Relaxed surfaces of BiBa5Sc2O7 (P4/mmm)

Miller indices refer to the conventional cell with roughly a = 4.1 Å, c = 17.9 Å. A slab's termination, or an adsorbate's site, needn't be the most stable one. Unless it was free, the lattice is the bulk crystal's, which may come from another functional.

A (001) slab with BaO beyond the crystal's formula (Ba6BiO8Sc2), relaxed in r2SCAN:
17
Lattice="4.1387 0 0 0 4.1387 0 0 0 33.6528" pbc="T T F"
Ba 0 0 7.961
O 2.069 2.069 8.127
O 0 0 10.463
Ba 2.069 2.069 10.695
Sc 0 0 12.454
O 2.069 0 12.792
O 0 2.069 12.792
Ba 2.069 2.069 14.537
Bi 0 0 16.826
Ba 2.069 2.069 19.116
O 2.069 0 20.86
O 0 2.069 20.86
Sc 0 0 21.198
Ba 2.069 2.069 22.958
O 0 0 23.19
O 2.069 2.069 25.526
Ba 0 0 25.691

A (001) slab with Ba4BiSc2O6 beyond the crystal's formula (Ba9Bi2O13Sc4), relaxed in r2SCAN:
28
Lattice="4.1387 0 0 0 4.1387 0 0 0 46.3154" pbc="T T F"
O 0 0 7.912
Ba 2.069 2.069 8.126
Sc 0 0 9.849
O 2.069 0 10.183
O 0 2.069 10.183
Ba 2.069 2.069 11.945
Bi 0 0 14.235
Ba 2.069 2.069 16.523
O 2.069 0 18.269
O 0 2.069 18.269
Sc 0 0 18.591
Ba 2.069 2.069 20.384
O 0 0 20.562
Ba 0 0 23.158
O 2.069 2.069 23.158
O 0 0 25.753
Ba 2.069 2.069 25.931
Sc 0 0 27.724
O 2.069 0 28.046
O 0 2.069 28.046
Ba 2.069 2.069 29.792
Bi 0 0 32.08
Ba 2.069 2.069 34.37
O 2.069 0 36.133
O 0 2.069 36.133
Sc 0 0 36.466
Ba 2.069 2.069 38.189
O 0 0 38.403

A (001) slab with Ba8Sc4O14 beyond the crystal's formula (Ba18Bi2O28Sc8), relaxed in r2SCAN:
56
Lattice="5.8531 0 0 0 5.8531 0 0 0 46.9236" pbc="T T F"
Ba 2.927 0 8.113
O 1.51 1.417 9.612
O 4.343 1.417 9.612
O 1.51 4.436 9.612
O 4.343 4.436 9.612
Sc 0 0 9.924
Sc 2.927 2.927 9.924
Ba 0 2.927 11.518
Ba 2.927 0 11.763
O 0 0 11.886
O 2.927 2.927 11.886
Ba 0 0 14.466
O 2.927 0 14.524
O 0 2.927 14.54
Ba 2.927 2.927 14.466
O 0 0 17.087
O 2.927 2.927 17.087
Ba 2.927 0 17.239
Ba 0 2.927 17.223
Sc 0 0 19.051
Sc 2.927 2.927 19.051
O 1.464 1.462 19.397
O 4.389 1.462 19.397
O 1.464 4.391 19.397
O 4.389 4.391 19.397
Ba 2.927 0 21.112
Ba 0 2.927 21.107
Bi 0 0 23.462
Bi 2.927 2.927 23.462
Ba 2.927 0 25.812
Ba 0 2.927 25.817
O 1.464 1.462 27.526
O 4.389 1.462 27.526
O 1.464 4.391 27.526
O 4.389 4.391 27.526
Sc 0 0 27.873
Sc 2.927 2.927 27.873
Ba 2.927 0 29.684
Ba 0 2.927 29.701
O 0 0 29.837
O 2.927 2.927 29.837
O 2.927 0 32.399
O 0 2.927 32.383
Ba 0 0 32.457
Ba 2.927 2.927 32.457
O 0 0 35.038
O 2.927 2.927 35.038
Ba 2.927 0 35.16
Ba 0 2.927 35.406
Sc 0 0 37
Sc 2.927 2.927 37
O 1.51 1.417 37.312
O 4.343 1.417 37.312
O 1.51 4.436 37.312
O 4.343 4.436 37.312
Ba 2.927 0 38.811

A (001) slab with Ba3O3 beyond the crystal's formula (Ba8BiO10Sc2), relaxed in r2SCAN:
21
Lattice="4.1387 0 0 0 4.1387 0 0 0 39.1995" pbc="T T F"
Ba 2.069 2.069 8.04
O 0 0 8.131
Ba 0 0 10.633
O 2.069 2.069 10.596
O 0 0 13.277
Ba 2.069 2.069 13.447
Sc 0 0 15.243
O 2.069 0 15.564
O 0 2.069 15.564
Ba 2.069 2.069 17.312
Bi 0 0 19.6
Ba 2.069 2.069 21.887
O 2.069 0 23.636
O 0 2.069 23.636
Sc 0 0 23.956
Ba 2.069 2.069 25.753
O 0 0 25.922
Ba 0 0 28.566
O 2.069 2.069 28.603
O 0 0 31.069
Ba 2.069 2.069 31.16
